Relaxed point defects in Cu7Si (Fm-3m)

Each is one defect in a periodic cell, named by the atoms that it adds and removes. Nearby atoms may have rearranged, and its site needn't be the most stable one. Unless it was free, the lattice is the bulk crystal's, which may come from another functional.

One Cu vacancy (Cu55Si8), relaxed in r2SCAN:
63
Lattice="7.1667 0 -7.1667 -7.1667 -7.1667 0 0 7.1667 -7.1667" pbc="T T T"
Si 0 0 -10.773
Cu 1.79 1.79 -10.755
Si 3.583 3.583 -10.75
Cu 5.377 5.377 -10.755
Cu 0 -1.792 -8.959
Cu -1.792 0 -8.959
Cu 1.792 0 -8.959
Cu 0 1.792 -8.959
Cu 3.588 1.79 -8.957
Cu 1.79 3.588 -8.957
Cu 5.377 3.579 -8.957
Cu 3.579 5.377 -8.957
Si 0 -3.606 -7.167
Cu -1.792 -1.792 -7.167
Cu 1.792 -1.792 -7.167
Si -3.606 0 -7.167
Cu 0 0 -7.167
Si 3.606 0 -7.167
Cu -1.792 1.792 -7.167
Cu 1.792 1.792 -7.167
Cu 5.392 1.774 -7.167
Si 0 3.606 -7.167
Cu 3.583 3.583 -7.167
Cu 1.774 5.392 -7.167
Cu 0 -5.392 -5.392
Cu -1.79 -3.588 -5.377
Cu 1.79 -3.588 -5.377
Cu -3.588 -1.79 -5.377
Cu 0 -1.792 -5.374
Cu 3.588 -1.79 -5.377
Cu -5.392 0 -5.392
Cu -1.792 0 -5.374
Cu 1.792 0 -5.374
Cu 5.392 0 -5.392
Cu -3.588 1.79 -5.377
Cu 0 1.792 -5.374
Cu 3.588 1.79 -5.377
Cu -1.79 3.588 -5.377
Cu 1.79 3.588 -5.377
Cu 0 5.392 -5.392
Cu -1.79 -5.377 -3.588
Si -3.583 -3.583 -3.583
Cu 0 -3.583 -3.583
Cu -5.377 -1.79 -3.588
Cu -1.79 -1.79 -3.579
Cu 1.79 -1.79 -3.579
Cu -3.583 0 -3.583
Si 0 0 -3.561
Cu 3.583 0 -3.583
Cu -1.79 1.79 -3.579
Cu 1.79 1.79 -3.579
Cu 0 3.583 -3.583
Cu -3.588 -5.377 -1.79
Cu -5.377 -3.588 -1.79
Cu -1.79 -3.579 -1.79
Cu -3.579 -1.79 -1.79
Cu 0 -1.774 -1.774
Cu -1.774 0 -1.774
Cu 1.774 0 -1.774
Cu 0 1.774 -1.774
Cu -5.392 -5.392 0
Cu -3.583 -3.583 0
Cu -1.774 -1.774 0

One Si vacancy (Cu56Si7), relaxed in r2SCAN:
63
Lattice="7.1667 0 -7.1667 -7.1667 -7.1667 0 0 7.1667 -7.1667" pbc="T T T"
Cu 1.795 1.795 -14.33
Cu 3.583 3.583 -14.305
Cu 5.372 5.372 -14.33
Cu 1.795 0.003 -12.539
Cu 0.003 1.795 -12.539
Cu 3.583 1.808 -12.525
Cu 1.808 3.583 -12.525
Cu 5.358 3.583 -12.525
Cu 3.583 5.358 -12.525
Cu 7.164 5.372 -12.539
Cu 5.372 7.164 -12.539
Si 0 0 -10.75
Cu 3.583 0.029 -10.75
Cu 1.808 1.808 -10.75
Cu 5.358 1.808 -10.75
Cu 0.029 3.583 -10.75
Cu 7.138 3.583 -10.75
Cu 1.808 5.358 -10.75
Cu 5.358 5.358 -10.75
Cu 3.583 7.138 -10.75
Cu -0.003 -1.795 -8.962
Cu -1.795 -0.003 -8.962
Cu 1.795 0.003 -8.962
Cu 5.372 0.003 -8.962
Cu 0.003 1.795 -8.962
Cu 3.583 1.808 -8.975
Cu 7.164 1.795 -8.962
Cu 1.808 3.583 -8.975
Cu 5.358 3.583 -8.975
Cu 0.003 5.372 -8.962
Cu 3.583 5.358 -8.975
Cu 1.795 7.164 -8.962
Si 0 -3.583 -7.167
Cu -1.795 -1.795 -7.17
Cu 1.795 -1.795 -7.164
Si -3.583 0 -7.167
Cu 0 0 -7.167
Si 3.583 0 -7.167
Cu -1.795 1.795 -7.164
Cu 1.795 1.795 -7.17
Cu 5.372 1.795 -7.17
Si 0 3.583 -7.167
Cu 3.583 3.583 -7.195
Cu 1.795 5.372 -7.17
Cu -1.792 -3.583 -5.375
Cu -3.583 -1.792 -5.375
Cu 0.003 -1.795 -5.372
Cu -1.795 0.003 -5.372
Cu 1.795 -0.003 -5.372
Cu -0.003 1.795 -5.372
Cu 3.583 1.792 -5.375
Cu 1.792 3.583 -5.375
Cu -1.792 -5.375 -3.583
Si -3.583 -3.583 -3.583
Cu -5.375 -1.792 -3.583
Cu -1.792 -1.792 -3.583
Si 0 0 -3.583
Cu 1.792 1.792 -3.583
Cu -3.583 -5.375 -1.792
Cu -5.375 -3.583 -1.792
Cu -1.792 -3.583 -1.792
Cu -3.583 -1.792 -1.792
Cu 0 0 0
